Relaxed structures: amorphous SiO2/HfO2 with an oxide layer of 75% Nb and 25% Ti

Each slab has the added oxide between SiO2 below and HfO2 above. Learned potentials melted, quenched and relaxed it. DFT then relaxed only its middle, for up to 12 steps.

A slab (Hf24Nb6O115Si24Ti2), relaxed in r2SCAN:
171
Lattice="10.5 0 0 0 10.5 0 0 0 30" pbc="T T F"
O 3.967 4.629 5.428
O 3.258 1.998 5.664
O 1.226 3.705 5.72
O 4.621 7.228 5.761
Si 2.859 3.557 6.023
O 6.643 5.344 6.091
Si 5.016 5.669 6.175
O 6.356 9.007 6.426
O 9.648 1.973 6.492
O 9.304 4.615 6.471
O 8.404 7.239 6.529
O 3.869 9.921 6.48
Si 10.417 3.417 6.702
Si 4.815 8.59 6.695
O 8.76 9.915 6.653
Si 3.644 0.997 6.91
Si 8.084 5.656 6.856
Si 7.81 8.662 7.058
Si 8.967 0.831 7.441
O 5.014 1.647 7.499
O 2.965 3.715 7.635
O 4.716 5.544 7.753
O 7.546 1.38 7.999
O 2.458 1.23 8.053
O 0.539 3.223 8.221
O 4.599 8.04 8.225
O 2.336 6.853 8.409
O 8.011 5.58 8.485
Si 6.07 1.26 8.646
Si 2.073 2.758 8.587
O 9.85 0.458 8.735
Si 3.93 6.607 8.651
O 7.625 8.585 8.691
O 5.637 10.237 9.014
O 10.43 6.488 9.209
O 0.984 8.976 9.3
Si 1.234 7.395 9.469
Si 9.07 5.765 9.736
Si 6.569 9.171 9.795
O 5.883 2.193 9.942
Si 0.285 10.294 9.853
O 2.494 3.186 10.062
O 4.018 6.042 10.16
O 9.414 4.296 10.346
O 1.43 0.773 10.449
O 5.722 8.1 10.648
O 8.712 1.794 10.937
O 7.332 10.035 10.926
O 8.506 6.617 11.008
O 1.825 7.243 10.975
O 9.878 9.94 11.138
Si 5.883 2.787 11.441
Si 8.689 3.339 11.429
O 7.126 3.822 11.545
Si 3.063 6.326 11.451
Si 8.591 0.299 11.555
Si 2.877 3.486 11.595
O 3.81 0.558 11.745
Si 2.222 0.815 11.85
O 4.48 3.483 11.786
O 2.42 4.963 12.03
Si 5.43 7.828 12.227
O 2.106 2.333 12.442
O 4.043 7.034 12.507
O 6.136 1.68 12.63
Si 8.253 6.867 12.592
O 6.666 7.008 12.828
O 1.659 10.167 12.834
O 9.376 3.358 12.882
O 5.312 9.219 13.026
O 9.096 8.172 13.08
O 8.442 0.388 13.168
Ti 4.876 0.414 13.268
O 8.666 5.697 13.632
O 3.473 0.726 14.544
Nb 7.585 1.308 14.587
Si 9.488 8.453 14.637
Nb 9.096 4.166 14.653
Nb 1.969 9.954 14.691
O 6.049 0.442 14.882
O 7.186 3.185 14.856
O 10.417 9.819 14.933
O 9.6 2.152 15.076
O 10.437 7.31 15.189
O 2.888 8.526 15.179
O 0.128 4.522 15.511
O 8.146 8.503 15.531
O 2.217 6.027 15.602
O 5.207 5.793 15.66
O 4.724 2.834 16.063
O 8.295 0.496 16.223
O 1.648 0.796 16.181
Nb 10.215 1.022 16.424
O 8.223 4.772 16.419
Ti 3.616 1.533 16.5
Hf 6.13 4.195 16.475
Nb 3.7 6.467 16.521
Hf 0.455 6.204 16.682
O 4.566 0.108 17.059
Hf 8.255 8.959 17.401
O 3.637 4.991 17.689
O 10.222 2.288 17.766
O 4.133 7.904 17.803
O 10.008 9.999 17.77
O 9.546 7.332 17.884
O 1.665 7.109 18.025
O 7.001 2.945 18.066
O 3.091 2.182 18.157
O 6.447 5.43 18.247
O 6.611 8.127 18.195
O 7.013 0.002 18.401
Hf 8.286 4.624 18.506
O 10.341 4.888 18.605
Nb 5.23 9.651 18.554
O 3.252 9.834 19.244
Hf 7.017 1.699 19.62
Hf 3.328 4.554 19.61
Hf 2.995 7.689 19.564
Hf 10.425 2.591 19.72
Hf 10.411 6.718 19.734
Hf 6.412 6.84 19.748
O 5.201 0.734 19.835
Hf 10.216 9.967 19.753
O 1.134 0.897 19.936
O 8.941 1 19.885
Hf 3.182 1.272 19.896
O 4.501 6.141 19.966
O 8.348 6.06 19.957
O 8.522 3.377 20.182
O 1.831 5.982 20.177
O 1.161 8.53 20.23
O 5.137 8.52 20.244
O 8.796 8.656 20.215
O 1.735 3.326 20.26
O 4.742 3.297 20.256
O 3.265 2.077 21.888
O 6.762 2.079 21.887
O 10.26 2.077 21.884
O 3.265 7.327 21.887
O 6.758 7.328 21.889
O 10.263 7.326 21.884
O 3.266 4.604 22.079
O 6.759 4.605 22.081
O 10.264 4.602 22.079
O 3.265 9.854 22.08
O 6.761 9.856 22.078
O 10.263 9.854 22.079
Hf 1.515 3.488 22.367
Hf 5.012 3.487 22.371
Hf 8.512 3.489 22.368
Hf 1.513 8.74 22.365
Hf 5.013 8.737 22.369
Hf 8.512 8.74 22.368
Hf 3.265 0.823 23.471
Hf 6.764 0.825 23.471
Hf 10.264 0.827 23.468
Hf 3.265 6.074 23.47
Hf 6.762 6.073 23.472
Hf 10.264 6.074 23.467
O 1.509 2.12 23.841
O 5.017 2.118 23.847
O 8.515 2.118 23.843
O 1.51 7.368 23.837
O 5.013 7.367 23.845
O 8.515 7.365 23.838
O 1.516 4.926 23.894
O 5.011 4.924 23.902
O 8.512 4.924 23.894
O 1.516 10.178 23.892
O 5.014 10.175 23.898
O 8.512 10.176 23.894

A slab (Hf24Nb6O115Si24Ti2), relaxed in r2SCAN:
171
Lattice="10.5 0 0 0 10.5 0 0 0 30" pbc="T T F"
O 2.502 4.258 5.247
O 5.231 5.897 5.469
O 10.445 3.09 5.665
Si 3.899 4.96 5.896
O 7.493 2.953 6.091
O 7.966 6.501 6.126
O 4.702 3.563 6.224
Si 1.437 3.488 6.26
Si 9.06 3.06 6.606
Si 6.396 6.218 6.613
O 0.376 6.528 6.639
O 2.119 2.193 6.924
O 3.147 6.063 6.869
Si 6.14 3.351 6.973
Si 9.309 6.097 7.009
O 9.16 4.525 7.25
O 5.918 7.503 7.469
O 9.197 1.808 7.639
O 1.319 4.409 7.62
O 6.425 4.864 7.55
Si 1.668 5.991 7.559
O 5.834 2.175 8.043
O 5.696 10.062 8.207
O 3.481 0.656 8.289
Si 2.323 1.757 8.477
O 9.209 6.753 8.457
Si 6.169 8.598 8.628
Si 5.029 0.92 8.707
O 7.749 8.847 8.82
O 0.892 1.212 8.998
O 1.892 6.64 9.039
Si 9.854 1.72 9.122
O 2.854 2.729 9.67
O 9.144 0.391 9.815
O 9.58 3.129 9.812
Si 9.784 7.153 9.931
O 0.522 8.236 10.113
O 5.455 8.434 10.106
Si 2.07 7.801 10.175
O 3.01 9.125 10.193
Si 8.343 9.524 10.238
O 4.955 0.618 10.329
O 10.086 5.73 10.63
O 8.778 8.042 10.81
Si 4.482 9.593 10.786
Si 10.041 4.159 10.966
Si 2.6 3.159 11.225
O 1.071 3.731 11.261
O 6.413 5.367 11.338
O 3.923 4.101 11.436
O 2.592 6.876 11.367
O 7.597 10.016 11.618
O 8.807 4.021 12.045
Si 5.096 4.872 12.2
O 2.673 2.079 12.44
O 4.474 9.655 12.403
Si 7.49 4.844 12.507
Si 2.812 6.507 12.904
O 6.167 3.927 13.138
O 4.386 6.04 13.082
O 1.95 5.158 13.199
Si 7.96 9.782 13.198
O 7.818 5.999 13.534
O 1.539 0.037 13.641
O 8.781 8.453 13.584
O 8.81 0.577 13.752
Si 1.855 1.607 13.792
O 2.417 7.718 13.831
Si 5.046 10.196 13.831
O 0.682 2.846 13.905
O 5.144 1.343 13.955
O 6.559 9.68 14.001
Si 0.986 4.447 14.283
O 10.12 5.28 14.445
Nb 9.115 6.933 14.719
Nb 5.847 2.749 15.034
O 7.773 2.864 15.044
Hf 1.683 9.058 15.105
O 4.14 9.667 15.075
O 2.471 1.738 15.315
Nb 9.165 1.507 15.382
O 4.684 4.163 15.352
O 0.107 7.878 15.365
O 1.827 4.632 15.668
O 0.226 0.236 15.851
O 5.191 7.281 16.168
O 8.073 6.834 16.259
Hf 3.859 5.735 16.389
O 8.156 0.641 16.53
O 10.488 2.664 16.53
O 2.831 7.652 16.451
O 5.875 1.927 16.683
Nb 1.529 1.187 16.979
Nb 4.224 8.933 16.988
O 6.322 9.193 16.97
O 2.431 9.994 16.964
Ti 0.921 4.133 17.295
Hf 6.683 7.196 17.589
Ti 6.421 0.387 17.687
O 9.977 5.1 17.739
O 5.5 5.361 17.667
O 2.204 2.685 17.883
O 2.574 5.274 17.863
O 4.693 0.072 18.15
O 0.364 0.818 18.709
O 4.617 7.894 18.688
O 8.022 8.367 18.936
O 7.696 0.526 19.068
O 7.72 3.264 19.151
O 0.478 8.47 19.162
O 4.367 3.047 19.276
O 0.705 3.739 19.433
Hf 5.961 4.312 19.357
Hf 9.462 9.956 19.36
O 7.362 5.889 19.46
Hf 2.797 4.392 19.617
Hf 9.296 4.581 19.554
O 4.492 5.507 20.27
O 2.007 6.156 20.355
O 2.428 0.797 20.618
Hf 0.773 1.903 20.602
O 9.691 6.231 20.644
Hf 4.171 7.444 20.604
Hf 7.636 1.851 20.739
Hf 7.877 7.427 20.688
Nb 0.8 7.528 20.678
Hf 4.181 1.686 20.797
O 5.914 0.802 20.924
O 9.515 0.779 20.876
O 5.989 8.133 21.142
O 2.5 3.233 21.245
O 9.404 3.305 21.182
O 6.128 3.385 21.217
O 2.476 8.502 21.192
O 9.467 8.7 21.17
O 0.733 2.11 22.837
O 4.23 2.11 22.838
O 7.732 2.112 22.837
O 0.734 7.36 22.839
O 4.232 7.36 22.84
O 7.735 7.362 22.839
O 0.739 4.638 23.034
O 4.237 4.637 23.034
O 7.738 4.639 23.031
O 0.737 9.886 23.033
O 4.236 9.886 23.034
O 7.737 9.887 23.031
Hf 2.487 3.522 23.323
Hf 5.987 3.523 23.321
Hf 9.487 3.524 23.321
Hf 2.486 8.773 23.325
Hf 5.986 8.774 23.323
Hf 9.486 8.774 23.324
Hf 0.737 0.859 24.421
Hf 4.237 0.859 24.422
Hf 7.738 0.86 24.42
Hf 0.739 6.108 24.424
Hf 4.239 6.107 24.424
Hf 7.739 6.108 24.423
O 2.483 2.152 24.796
O 5.984 2.153 24.792
O 9.484 2.153 24.793
O 2.49 4.96 24.849
O 5.99 4.962 24.847
O 9.488 4.962 24.847
O 2.484 7.402 24.799
O 5.985 7.403 24.795
O 9.487 7.403 24.797
O 2.488 10.211 24.848
O 5.989 10.212 24.846
O 9.487 10.211 24.847

A slab (Hf24Nb6O115Si24Ti2), relaxed in r2SCAN:
171
Lattice="10.5 0 0 0 10.5 0 0 0 29" pbc="T T F"
O 4.016 4.548 5.029
O 1.372 5.433 5.148
O 9.2 5.596 5.101
O 5.059 8.904 5.11
O 6.581 5.103 5.235
O 3.246 7.139 5.208
O 7.426 7.683 5.274
O 7.062 10.428 5.347
O 5.934 2.507 5.393
O 8.515 2.015 5.496
O 2.529 9.743 5.487
Si 2.9 5.617 5.616
O 0.161 3.307 5.669
Si 5.436 4.038 5.7
Si 7.759 6.128 5.683
O 0.315 0.647 5.799
Si 0.003 4.905 5.822
Si 3.629 8.592 5.78
Si 6.535 8.962 5.776
Si 7.073 1.446 5.926
Si 9.963 1.967 6.199
Si 1.467 10.311 6.572
O 2.956 5.472 7.242
O 5.168 4.098 7.316
O 7.894 6.068 7.294
O 0.84 8.974 7.29
O 10.377 5.223 7.421
O 3.792 8.636 7.416
O 6.391 8.9 7.415
O 7.075 1.338 7.545
O 2.117 0.875 7.646
O 9.82 1.981 7.819
O 5.305 6.587 7.775
Si 4.356 5.309 8.04
O 4.625 1.343 8.124
O 9.061 9.937 8.081
Si 5.158 8.145 8.158
Si 9.157 5.873 8.274
Si 8.601 0.95 8.386
Si 10.233 8.857 8.477
O 9.656 7.369 8.72
Si 3.175 1.195 8.836
Si 6.104 1.594 9.165
O 6.434 3.191 9.39
O 8.624 4.904 9.473
O 4.067 5.256 9.601
O 7.733 1.068 9.706
O 5.049 8.344 9.741
O 2.954 2.522 9.769
O 0.421 9.417 9.819
O 2.903 10.456 9.847
Si 7.423 4.131 10.293
O 5.429 0.931 10.494
Si 1.795 9.607 10.648
O 6.428 5.266 10.893
O 2.555 8.189 10.872
Si 4.819 5.307 11.039
Si 4.169 8.179 11.112
Si 3.116 2.843 11.37
O 8.037 3.271 11.501
O 1.675 3.395 11.836
O 4.223 3.99 11.758
O 4.492 6.726 11.762
Si 4.88 0.541 11.96
O 4.537 9.445 12.044
O 1.351 10.344 12.024
O 3.581 1.513 12.175
O 9.963 8.389 12.254
O 9.225 1.083 12.479
Si 8.737 2.599 12.788
Ti 10.249 10.123 12.839
O 0.756 5.707 12.924
O 5.926 0.811 13.145
Si 1.006 4.084 13.136
O 9.969 3.581 13.175
Nb 0.047 7.264 13.649
O 7.787 2.567 14.111
O 8.711 6.886 14.148
O 1.792 8.039 14.13
O 1.946 3.86 14.412
O 10.358 9.539 14.544
Ti 6.058 1.524 14.821
O 5.011 2.951 15.046
O 10.312 2.246 15.241
O 7.103 4.763 15.193
O 5.965 7.433 15.253
O 3.499 5.872 15.533
Nb 7.615 6.399 15.609
O 0.141 7.135 15.729
Hf 3.4 3.789 15.845
Nb 1.281 8.775 15.843
O 5.293 0.31 15.929
Hf 8.451 3.215 16.005
Nb 4.273 7.434 16.029
O 3.257 9.097 16.019
O 2.841 1.761 16.13
O 7.483 1.422 16.28
Nb 0.895 1.899 16.607
O 9.182 5.167 16.573
O 0.979 10.462 16.723
O 1.507 3.86 17.172
Hf 3.921 0.461 17.446
Hf 0.432 5.863 17.548
O 7.268 6.813 17.477
O 1.619 7.683 17.473
O 9.737 2.212 17.6
O 7.286 3.75 17.636
O 8.567 9.461 17.633
Nb 7.119 0.197 17.776
O 4.093 3.99 17.811
O 4.345 7.133 17.827
O 5.763 9.385 18.124
O 5.42 1.53 18.306
O 2.487 1.669 18.579
O 9.67 6.966 18.638
Hf 8.177 5.308 18.663
O 9.918 4.378 18.933
O 2.916 9.746 18.861
Hf 5.741 3.457 19.088
O 1.935 5.723 19.075
Hf 2.459 3.747 19.215
Hf 5.948 7.556 19.206
O 7.897 0.825 19.301
Hf 2.511 7.679 19.315
O 6.254 5.537 19.396
Hf 9.397 8.947 19.402
O 10.426 0.336 19.511
Hf 9.421 2.371 19.562
Hf 1.791 0.448 20.048
O 7.664 3.287 20.093
O 7.666 8.199 20.1
O 0.84 8.481 20.138
O 0.894 2.63 20.198
O 4.087 3.158 20.205
O 4.26 7.871 20.224
O 2.417 4.399 21.805
O 5.919 4.4 21.805
O 9.417 4.399 21.804
O 5.918 9.65 21.815
O 2.416 9.651 21.817
O 9.415 9.65 21.82
O 2.417 1.87 22.004
O 5.914 1.871 22.005
O 9.415 1.872 22.006
O 2.417 7.125 22.009
O 5.915 7.124 22.008
O 9.417 7.124 22.01
Hf 0.667 2.985 22.286
Hf 4.166 2.984 22.288
Hf 7.665 2.986 22.287
Hf 0.667 8.238 22.302
Hf 4.167 8.237 22.299
Hf 7.666 8.238 22.3
Hf 2.416 0.401 23.399
Hf 5.916 0.399 23.398
Hf 9.415 0.403 23.4
Hf 2.416 5.646 23.391
Hf 5.915 5.647 23.391
Hf 9.415 5.645 23.391
O 0.666 1.547 23.816
O 4.164 1.545 23.819
O 7.664 1.547 23.817
O 0.666 4.351 23.761
O 4.167 4.35 23.762
O 7.669 4.351 23.761
O 0.666 6.791 23.82
O 4.165 6.791 23.821
O 7.664 6.791 23.82
O 0.667 9.605 23.776
O 4.17 9.603 23.773
O 7.664 9.604 23.776

A slab (Hf24Nb6O115Si24Ti2), relaxed in r2SCAN:
171
Lattice="10.5 0 0 0 10.5 0 0 0 30" pbc="T T F"
O 6.726 3.791 5.409
O 4.233 2.712 5.479
O 1.91 1.123 5.869
O 9.252 4.657 5.905
Si 5.255 3.833 6.094
O 4.84 5.424 6.073
O 0.233 6.815 6.222
O 0.331 9.541 6.244
Si 3.357 1.663 6.395
Si 7.985 3.82 6.437
O 4.16 0.255 6.623
O 8.543 8.26 6.698
O 8.288 2.269 6.756
Si 10.364 5.351 6.861
Si 10.164 8.204 6.857
Si 1.011 0.326 6.97
O 1.026 4.237 7.004
O 6.202 9.382 7.097
O 4.175 7.852 7.229
Si 4.406 6.244 7.439
Si 4.647 9.438 7.476
O 10.489 1.35 7.676
O 2.946 2.609 7.676
O 5.408 3.419 7.691
O 7.623 4.59 7.827
O 3.037 5.492 7.83
Si 7.622 9.087 7.751
Si 8.918 1.454 7.994
Si 2.288 4.052 8.005
O 8.337 10.475 8.088
O 1.908 10.267 8.194
O 9.9 5.67 8.393
O 10.433 8.205 8.472
O 5.475 5.844 8.647
Si 6.268 4.406 8.68
O 4.267 9.809 9.017
O 7.386 8.302 9.136
O 8.599 2.178 9.391
Si 10.288 6.881 9.399
O 1.892 3.835 9.547
Si 2.86 10.425 9.529
O 3.172 1.442 9.981
O 6.532 3.7 10.099
O 1.1 6.569 10.274
Si 7.746 2.745 10.636
Si 2.488 2.764 10.601
O 9.17 7.135 10.552
Si 7.809 8.001 10.644
O 2.324 9.645 10.85
O 6.7 7.06 11.342
O 1.21 2.223 11.406
O 3.638 3.577 11.415
O 8.001 9.403 11.414
O 7.18 1.479 11.495
O 8.697 3.711 11.533
Si 1.37 6.507 11.876
O 2.965 6.165 11.998
Si 8.041 0.295 12.227
O 9.55 0.865 12.232
Si 2.016 9.394 12.433
Si 3.743 4.816 12.457
O 1.149 8.014 12.506
Si 0.452 1.535 12.643
O 5.285 5.25 12.711
O 0.545 5.345 12.67
Si 6.388 6.445 12.8
O 1.356 0.235 13.099
Ti 9.032 4.357 13.181
O 3.362 9.101 13.341
O 7.785 5.798 13.407
O 0.177 2.819 13.625
O 5.859 7.699 13.708
O 7.52 10.465 13.734
O 2.929 4.253 13.751
O 7.996 3.169 14.125
Ti 1.25 4.313 14.403
O 8.849 8.144 14.484
O 9.888 5.07 14.83
Nb 4.29 8.34 14.804
Nb 7.543 9.274 15.246
O 4.374 6.481 15.394
O 1.679 5.816 15.542
Nb 8.863 6.532 15.573
O 5.488 9.552 15.651
O 1.597 3.116 15.821
Nb 7.402 3.069 15.902
O 5.716 3.823 16.111
O 7.088 7.489 16.149
O 2.891 8.273 16.104
O 6.717 1.33 16.219
O 7.717 5.146 16.253
O 0.616 0.451 16.592
O 3.504 0.773 16.595
O 8.56 10.01 16.553
Hf 5.81 5.791 16.734
Nb 1.922 1.71 16.93
Nb 2.72 6.451 16.856
O 9.771 7.138 17.011
O 8.822 3.012 17.157
Hf 5.325 0.505 17.352
O 3.812 4.944 17.375
O 4.665 7.253 17.922
Hf 9.778 0.109 18.11
O 2.83 2.635 18.421
O 1.54 6.186 18.427
O 6.003 9.588 18.523
O 0.508 1.894 18.592
O 6.212 5.135 18.646
O 5.553 2.092 18.689
O 0.61 9.084 18.672
Hf 9.524 3.337 19.009
O 9.143 5.358 19.011
Hf 4.403 3.834 19.062
Hf 9.822 7.367 19.068
O 8.699 9.159 19.091
O 8.492 1.41 19.222
Si 4.427 7.183 19.504
O 2.942 0.37 19.92
O 3.844 5.718 19.896
O 3.273 8.124 20.025
Hf 6.997 9.013 20.129
Hf 1.874 1.991 20.231
Hf 6.865 2.017 20.27
Hf 1.869 5.424 20.319
Hf 7.376 5.397 20.251
Hf 1.765 9.336 20.282
O 8.213 7.224 20.392
O 8.235 3.577 20.517
O 0.516 3.84 20.512
O 5.723 7.346 20.517
O 3.029 3.652 20.612
O 5.746 3.76 20.748
O 0.609 7.191 20.706
O 6.144 0.248 20.841
O 0.486 0.395 20.81
O 1.707 2.042 22.395
O 6.957 2.044 22.394
O 1.705 5.532 22.396
O 6.956 5.534 22.396
O 1.703 9.033 22.392
O 6.953 9.038 22.391
O 4.43 2.034 22.595
O 9.678 2.036 22.589
O 4.427 5.532 22.596
O 9.677 5.535 22.592
O 4.425 9.03 22.589
O 9.676 9.036 22.583
Hf 0.291 0.286 22.875
Hf 5.539 0.282 22.876
Hf 0.294 3.785 22.879
Hf 5.544 3.784 22.883
Hf 0.29 7.285 22.875
Hf 5.539 7.282 22.878
Hf 2.955 2.032 23.982
Hf 8.205 2.034 23.979
Hf 2.954 5.529 23.984
Hf 8.205 5.535 23.981
Hf 2.952 9.028 23.98
Hf 8.204 9.034 23.975
O 1.657 0.286 24.349
O 6.908 0.288 24.348
O 6.909 7.289 24.35
O 4.097 0.277 24.402
O 9.349 0.282 24.4
O 1.66 3.784 24.357
O 4.103 3.78 24.408
O 6.911 3.787 24.358
O 9.353 3.783 24.402
O 1.657 7.282 24.351
O 4.098 7.282 24.406
O 9.35 7.288 24.401

A slab (Hf24Nb6O115Si24Ti2), relaxed in r2SCAN:
171
Lattice="10.5 0 0 0 10.5 0 0 0 30" pbc="T T F"
O 2.177 1.953 5.137
O 4.917 3.121 5.399
O 10.025 1.533 5.555
O 7.594 2.522 5.651
O 1.139 9.95 5.657
O 7.888 10.375 5.784
Si 1.027 1.058 5.915
Si 3.613 2.255 5.91
O 4.228 0.771 6.083
Si 8.544 1.323 6.199
Si 6.32 3.353 6.236
O 6.665 4.953 6.243
O 7.317 7.693 6.181
O 0.892 7.412 6.395
O 9.104 5.886 6.516
O 3.289 8.769 6.535
O 0.946 4.78 6.737
Si 1.653 8.799 6.704
Si 7.544 6.204 6.823
Si 7.343 9.203 6.784
Si 0.102 6.146 7.045
Si 4.272 9.977 7.053
O 3.107 3.1 7.21
O 5.803 9.532 7.175
O 1.308 1.248 7.52
O 6.145 2.661 7.714
Si 2.081 4.221 7.745
O 8.712 1.345 7.844
O 3.034 5.487 8.1
O 8.376 9.32 8.064
O 1.35 9.315 8.245
O 3.615 0.023 8.438
O 7.179 6.339 8.402
Si 2.012 0.276 8.632
O 10.498 6.438 8.625
Si 8.544 0.18 8.968
O 1.321 3.6 9.067
O 4.857 6.93 9.241
Si 5.723 2.909 9.307
O 4.823 4.234 9.37
Si 3.981 5.596 9.385
Si 6.4 6.919 9.693
O 7.286 0.402 9.931
O 8.99 5.087 9.88
O 9.795 10.272 9.934
O 1.755 1.13 10.008
O 7.098 3.286 10.075
Si 10.12 6.196 10.146
O 4.917 1.784 10.209
O 6.713 8.386 10.22
Si 1.277 2.656 10.401
Si 7.729 4.612 10.73
O 9.612 7.621 10.702
O 3.224 5.771 10.777
O 6.681 5.841 10.88
Si 7.007 9.732 11.046
O 10.346 2.61 11.206
O 0.691 5.597 11.2
Si 9.778 9.166 11.156
O 2.245 3.423 11.466
Si 4.844 1.137 11.726
Si 2.134 5.041 11.702
O 5.729 10.26 11.849
O 8.357 9.484 11.929
O 0.671 9.272 11.968
O 8.399 4.27 12.14
O 3.396 0.691 12.349
Si 9.416 3.037 12.475
O 5.628 2.227 12.672
O 8.355 1.822 12.766
O 2.465 5.414 13.22
O 3.083 8.166 13.152
Nb 1.959 10.094 13.155
Si 6.982 2.165 13.553
O 0.653 0.695 13.79
O 10.074 3.6 13.853
O 5.044 5.744 14.232
O 7.195 3.61 14.309
Nb 3.328 6.786 14.286
O 6.768 1.053 14.705
O 2.045 9.572 14.946
Nb 9.183 4.43 15.383
Nb 5.747 4.485 15.428
O 9.397 6.219 15.478
O 4.705 2.962 15.637
O 1.992 6.32 15.597
O 9.083 9.451 15.8
Hf 0.502 0.052 15.872
O 3.937 7.814 15.955
Nb 7.667 0.227 16.135
O 9.345 1.501 16.053
O 1.9 1.614 16.07
O 7.494 4.424 16.517
O 6.41 9.435 16.454
O 10.198 3.98 16.8
Nb 3.433 2.09 16.886
O 5.109 5.516 16.851
O 0.693 8.411 16.883
Ti 2.223 7.363 17.05
O 7.32 7.029 17.108
Hf 9.209 7.766 17.066
Hf 5.481 7.809 17.371
O 4.019 0.657 17.835
O 0.365 0.453 17.887
O 7.664 0.94 17.901
O 3.147 3.532 17.965
Hf 9.602 2.105 18.058
O 1.542 6.122 18.409
O 3.663 7.104 18.364
Hf 7.398 5.153 18.54
O 9.339 6.313 18.568
Hf 4.271 5.002 18.738
O 8.989 8.914 18.808
O 0.735 3.077 18.887
Ti 0.19 4.731 18.873
O 8.861 3.81 18.964
O 5.88 3.944 18.959
O 5.722 9.095 19.04
O 5.861 6.51 19.053
O 2.302 9.076 19.111
Hf 0.669 10.181 19.748
Hf 7.481 10.35 19.74
Hf 3.977 10.296 19.776
O 9.276 1.057 19.909
O 5.762 0.938 20.068
O 2.251 0.955 20.057
Hf 2.329 7.234 20.232
Hf 9.211 7.244 20.432
O 0.35 5.502 20.583
O 3.725 5.57 20.579
O 7.642 5.744 20.608
O 0.489 8.214 20.602
Hf 5.816 7.569 20.7
O 7.575 8.48 20.849
O 3.975 8.363 20.857
O 3.993 2.957 21.487
O 7.494 2.954 21.535
O 0.493 2.902 21.603
O 0.429 0.334 21.731
O 3.997 0.426 21.772
O 7.57 0.43 21.752
Hf 2.251 1.95 21.943
Hf 5.742 1.961 21.917
Hf 9.234 1.956 21.964
O 5.723 6.393 22.347
O 2.222 6.393 22.352
O 9.236 6.389 22.351
Hf 3.993 4.859 22.549
Hf 7.498 4.857 22.549
Hf 0.493 4.856 22.551
O 2.242 3.87 23.048
O 5.743 3.873 23.046
O 2.226 8.964 23.029
O 5.732 8.965 23.017
O 9.226 8.96 23.032
O 9.242 3.866 23.056
Hf 0.472 10.062 23.576
Hf 3.974 10.065 23.566
Hf 7.475 10.064 23.578
O 2.232 0.9 23.731
O 5.731 0.9 23.733
O 9.233 0.896 23.749
Hf 2.229 7.296 24.158
Hf 5.73 7.301 24.152
Hf 9.232 7.292 24.159
O 0.483 6.041 24.296
O 3.983 6.045 24.29
O 7.483 6.047 24.287
O 0.478 8.482 24.878
O 3.985 8.487 24.869
O 7.472 8.485 24.878
